Relaxed surfaces of SiNi9Te2 (P-4m2)

Miller indices refer to the conventional cell with roughly a = 3.6 Å, c = 13.4 Å. A slab's termination, or an adsorbate's site, needn't be the most stable one. Unless it was free, the lattice is the bulk crystal's, which may come from another functional.

A (001) slab (9 Ni, 1 Si and 2 Te atoms, net moment 3.5 μB), relaxed in r2SCAN:
12
Lattice="3.5671 0 0 0 3.5671 0 0 0 24.4289" pbc="T T F"
Te 1.784 0 7.129
Ni 0 0 8.847
Ni 1.784 1.784 8.876
Ni 1.784 0 10.573
Ni 0 1.784 10.59
Si 0 0 12.214
Ni 1.784 1.784 12.214
Ni 1.784 0 13.839
Ni 0 1.784 13.856
Ni 0 0 15.582
Ni 1.784 1.784 15.553
Te 0 1.784 17.3

A (001) slab with H added as an adsorbate (1 H, 36 Ni, 4 Si and 8 Te atoms, net moment 12.1 μB), relaxed in r2SCAN with the first 28 atoms held:
49
Lattice="7.1294 0 0 0 7.1294 0 0 0 24.4371" pbc="T T F"
Te 1.782 0 5.879
Te 5.347 0 5.879
Te 1.782 3.565 5.879
Te 5.347 3.565 5.879
Ni 0 0 7.598
Ni 3.565 0 7.598
Ni 1.782 1.782 7.627
Ni 5.347 1.782 7.627
Ni 0 3.565 7.598
Ni 3.565 3.565 7.598
Ni 1.782 5.347 7.627
Ni 5.347 5.347 7.627
Ni 1.782 0 9.325
Ni 5.347 0 9.325
Ni 0 1.782 9.342
Ni 3.565 1.782 9.342
Ni 1.782 3.565 9.325
Ni 5.347 3.565 9.325
Ni 0 5.347 9.342
Ni 3.565 5.347 9.342
Si 0 0 10.969
Si 3.565 0 10.969
Ni 1.782 1.782 10.969
Ni 5.347 1.782 10.969
Si 0 3.565 10.969
Si 3.565 3.565 10.969
Ni 1.782 5.347 10.969
Ni 5.347 5.347 10.969
Ni 1.782 0 12.56
Ni 5.347 0 12.594
Ni 3.571 1.792 12.612
Ni 7.123 1.792 12.612
Ni 1.782 3.565 12.589
Ni 5.347 3.565 12.596
Ni 3.571 5.338 12.612
Ni 7.123 5.338 12.612
H 1.782 0 14.289
Ni 1.782 1.792 14.337
Ni 5.347 1.784 14.319
Ni 0.006 3.565 14.343
Ni 3.559 3.565 14.343
Ni 1.782 5.337 14.337
Ni 5.347 5.346 14.319
Ni 3.577 0 14.364
Ni 7.117 0 14.364
Te 3.585 1.803 16.084
Te 7.109 1.803 16.084
Te 3.585 5.326 16.084
Te 7.109 5.326 16.084

A (001) slab with CO added as an adsorbate (1 C, 36 Ni, 1 O, 4 Si and 8 Te atoms, net moment 12.7 μB), relaxed in r2SCAN with the first 28 atoms held:
50
Lattice="7.1294 0 0 0 7.1294 0 0 0 24.4371" pbc="T T F"
Te 1.782 0 5.879
Te 5.347 0 5.879
Te 1.782 3.565 5.879
Te 5.347 3.565 5.879
Ni 0 0 7.598
Ni 3.565 0 7.598
Ni 1.782 1.782 7.627
Ni 5.347 1.782 7.627
Ni 0 3.565 7.598
Ni 3.565 3.565 7.598
Ni 1.782 5.347 7.627
Ni 5.347 5.347 7.627
Ni 1.782 0 9.325
Ni 5.347 0 9.325
Ni 0 1.782 9.342
Ni 3.565 1.782 9.342
Ni 1.782 3.565 9.325
Ni 5.347 3.565 9.325
Ni 0 5.347 9.342
Ni 3.565 5.347 9.342
Si 0 0 10.969
Si 3.565 0 10.969
Ni 1.782 1.782 10.969
Ni 5.347 1.782 10.969
Si 0 3.565 10.969
Si 3.565 3.565 10.969
Ni 1.782 5.347 10.969
Ni 5.347 5.347 10.969
Ni 1.783 0 12.593
Ni 5.347 0 12.593
Ni 0 1.782 12.611
Ni 3.565 1.782 12.611
Ni 1.783 3.565 12.593
Ni 5.347 3.565 12.593
Ni 0 5.347 12.611
Ni 3.565 5.347 12.611
Ni 0 0 14.337
Ni 3.565 0 14.337
Ni 1.783 1.782 14.308
Ni 5.347 1.782 14.308
Ni 0 3.565 14.336
Ni 3.565 3.565 14.337
Ni 1.782 5.347 14.309
Ni 5.347 5.347 14.309
Te 0 1.783 16.054
Te 3.565 1.782 16.055
Te 0 5.347 16.055
Te 3.565 5.347 16.055
C 0 1.401 20.01
O 0 2.475 20.349
